Relaxed surfaces of Ag2SiMgSe4 (I-4)

Miller indices refer to the conventional cell with roughly a = 6.0 Å, c = 10.8 Å. A slab's termination, or an adsorbate's site, needn't be the most stable one. Unless it was free, the lattice is the bulk crystal's, which may come from another functional.

A (101) slab (6 Ag, 3 Mg, 12 Se and 3 Si atoms), relaxed in r2SCAN+rVV10 with the first 10 atoms held:
24
Lattice="5.9631 0 0 -2.9816 6.3147 0 0 0 29.299" pbc="T T F"
Se 1.354 5.442 11.586
Ag 2.982 3.499 12.457
Se 1.297 1.584 13.277
Ag 0 5.953 13.771
Se -1.354 3.851 14.556
Si 0 2.091 15.085
Se 4.666 0.305 15.664
Mg 2.982 4.545 16.399
Se 1.354 2.626 16.842
Ag 2.982 0.684 17.713
Se 0.839 4.409 7.742
Ag 2.836 5.787 8.218
Ag 2.657 3.001 8.891
Se 1.744 0.548 9.376
Si 0.017 4.962 9.802
Se -1.285 3.173 10.409
Mg -0.019 1.076 11.21
Se -1.661 5.064 18.491
Ag 0.234 3.348 19.202
Se 4.758 1.165 19.601
Si 3.071 5.7 20.361
Mg 2.733 1.746 20.988
Se 1.722 4.054 21.149
Se -1.613 6.289 22.065

A (110) slab (12 Ag, 6 Mg, 24 Se and 6 Si atoms), relaxed in r2SCAN+rVV10 with the first 20 atoms held:
48
Lattice="8.4331 0 0 0 11.1331 0 0 0 27.0497" pbc="T T F"
Ag 2.108 2.783 11.417
Mg 6.325 2.783 11.417
Mg 2.108 8.35 11.417
Ag 6.325 8.35 11.417
Se 4.257 4.265 11.651
Se 0.04 9.832 11.651
Si 0 0 13.525
Ag 4.217 0 13.525
Se 6.559 1.301 13.485
Ag 0 5.567 13.525
Si 4.217 5.567 13.525
Se 2.342 6.868 13.485
Se 1.874 1.301 13.565
Se 6.091 6.868 13.565
Se 4.176 4.265 15.399
Se 8.393 9.832 15.399
Mg 2.108 2.783 15.633
Ag 6.325 2.783 15.633
Ag 2.108 8.35 15.633
Mg 6.325 8.35 15.633
Se 4.553 10.072 7.383
Se 0.001 4.303 7.468
Ag 3.178 8.218 8.186
Mg 2.061 3.845 8.793
Se 6.839 7.383 8.941
Se 2.337 1.352 9.15
Se 6.017 1.642 9.193
Si 8.266 5.673 9.197
Si 4.329 0.091 9.256
Se 2.068 6.484 9.54
Ag 8.31 0.615 9.809
Ag 4.956 6.158 10.051
Se 8.329 4.374 11.169
Se 4.175 9.913 11.179
Se 0.041 4.347 15.871
Se 4.32 9.941 15.881
Ag 7.694 0.592 16.999
Ag 4.34 6.182 17.241
Se 2.149 0.918 17.509
Si 8.321 5.658 17.794
Si 4.383 0.107 17.853
Se 1.879 6.918 17.9
Se 6.633 7.209 17.857
Se 5.811 1.817 18.109
Mg 2.156 9.412 18.257
Ag 1.038 2.651 18.864
Se 4.215 9.87 19.582
Se 8.096 4.506 19.666

A (101) slab (12 Ag, 6 Mg, 24 Se and 6 Si atoms), relaxed in r2SCAN+rVV10 with the first 22 atoms held:
48
Lattice="6.9832 0 0 -1.8912 10.7846 0 0 0 30.1697" pbc="T T F"
Se -0.094 1.845 11.586
Se 2.452 7.237 11.586
Ag 4.437 1.202 12.457
Ag 0 6.594 12.457
Se 3.424 3.543 13.277
Se -1.013 8.936 13.277
Ag 0.946 2.851 13.771
Ag 3.492 8.243 13.771
Se -0.377 4.972 14.556
Se 2.169 10.365 14.556
Si 4.437 4.499 15.085
Si 0 9.892 15.085
Se 0.83 1.042 15.664
Se 3.376 6.435 15.664
Mg 5.383 0.756 16.399
Mg 0.946 6.148 16.399
Se 4.343 3.047 16.842
Se -0.094 8.439 16.842
Ag 1.891 2.404 17.713
Ag 4.437 7.797 17.713
Se 0.878 4.746 18.534
Se 3.424 10.138 18.534
Se 1.729 7.924 7.819
Se 5.889 2.753 7.874
Ag 6.286 0.363 8.324
Ag -0.238 6.971 9.012
Ag 3.767 1.877 9.109
Se 2.068 3.853 9.144
Se 4.804 8.931 9.347
Si 2.541 8.615 9.725
Si -0.03 3.32 9.789
Se 1.503 10.557 10.499
Se 5.837 5.189 10.551
Mg 3.342 4.927 11.035
Mg -0.959 10.345 11.079
Ag 5.393 3.979 19.032
Ag 1.026 9.146 19.134
Se 1.592 0.655 19.656
Se 4.021 6.135 19.786
Si 6.37 0.487 20.301
Si 1.86 5.609 20.393
Mg 5.299 8.205 20.37
Mg 2.95 2.49 20.731
Se 5.452 2.37 21.085
Se 0.608 7.404 21.166
Ag 2.435 8.965 21.692
Se 1.897 4.243 22.127
Se 4.67 9.907 22.134

A (001) slab (6 Ag, 3 Mg, 12 Se and 3 Si atoms), relaxed in r2SCAN+rVV10 with the first 10 atoms held:
24
Lattice="5.9631 0 0 0 5.9631 0 0 0 31.0996" pbc="T T F"
Mg 2.982 0 12.767
Ag 0 2.982 12.767
Se 4.609 1.297 14.249
Se 1.354 4.666 14.249
Si 0 0 15.55
Ag 2.982 2.982 15.55
Se 1.297 1.354 16.851
Se 4.666 4.609 16.851
Ag 2.982 0 18.333
Mg 0 2.982 18.333
Se 4.238 1.653 8.414
Se 1.725 4.31 8.414
Mg 0 2.982 9.616
Ag 0 0 9.749
Si 2.982 2.982 9.742
Se 1.673 1.649 11.161
Se 4.29 4.314 11.161
Se 4.354 1.685 19.744
Se 1.609 4.278 19.744
Si 2.982 2.982 21.107
Ag 0 0 21.303
Se 1.942 1.472 22.433
Se 4.021 4.492 22.433
Ag 0 2.982 22.587

A (132) slab (12 Ag, 6 Mg, 24 Se and 6 Si atoms), relaxed in r2SCAN+rVV10 with the first 20 atoms held:
48
Lattice="6.9832 0 0 3.2008 15.8705 0 0 0 26.9021" pbc="T T F"
Se 6.889 0.288 11.949
Se 5.922 3.875 11.959
Se 4.715 7.95 12.216
Se 4.079 12.113 12.322
Mg 3.492 3.361 12.558
Si 2.546 7.328 12.558
Ag 8.584 11.296 12.558
Ag 7.638 15.264 12.558
Se 2.452 5.376 13.735
Se 8.468 8.963 13.745
Se 7.261 13.038 14.002
Se 3.424 1.331 14.108
Ag 0.946 0.513 14.344
Ag 6.983 4.481 14.344
Mg 6.038 8.449 14.344
Si 5.092 12.416 14.344
Se 4.998 10.464 15.521
Se 4.031 14.051 15.531
Se 6.606 2.255 15.788
Se 5.97 6.419 15.894
Ag 9.645 15.63 8.547
Se 6.061 2.221 8.676
Se 2.991 13.173 8.789
Si 8.086 12.68 9.897
Se 6.602 14.351 9.925
Ag 4.236 0.903 10.017
Se 7.734 10.547 10.006
Ag 2.039 5.012 10.105
Se 2.252 2.592 10.394
Se 1.671 7.392 10.444
Si 6.977 2.231 10.75
Mg 4.243 14.131 10.896
Ag 6.495 6.268 11.285
Ag 5.616 10.296 11.387
Ag 3.366 5.474 16.139
Ag 2.36 10.022 16.139
Si 4.43 1.532 16.215
Mg 8.59 13.449 16.348
Ag 6.748 10.524 17.393
Se 7.525 15.586 17.407
Se 3.454 3.245 17.475
Se 2.38 7.494 17.539
Mg 0.925 3.303 17.614
Si 7.218 6.881 17.895
Se 8.854 11.664 18.038
Mg 4.534 6.313 18.479
Se 5.972 8.404 18.948
Se 6.837 4.995 19.148
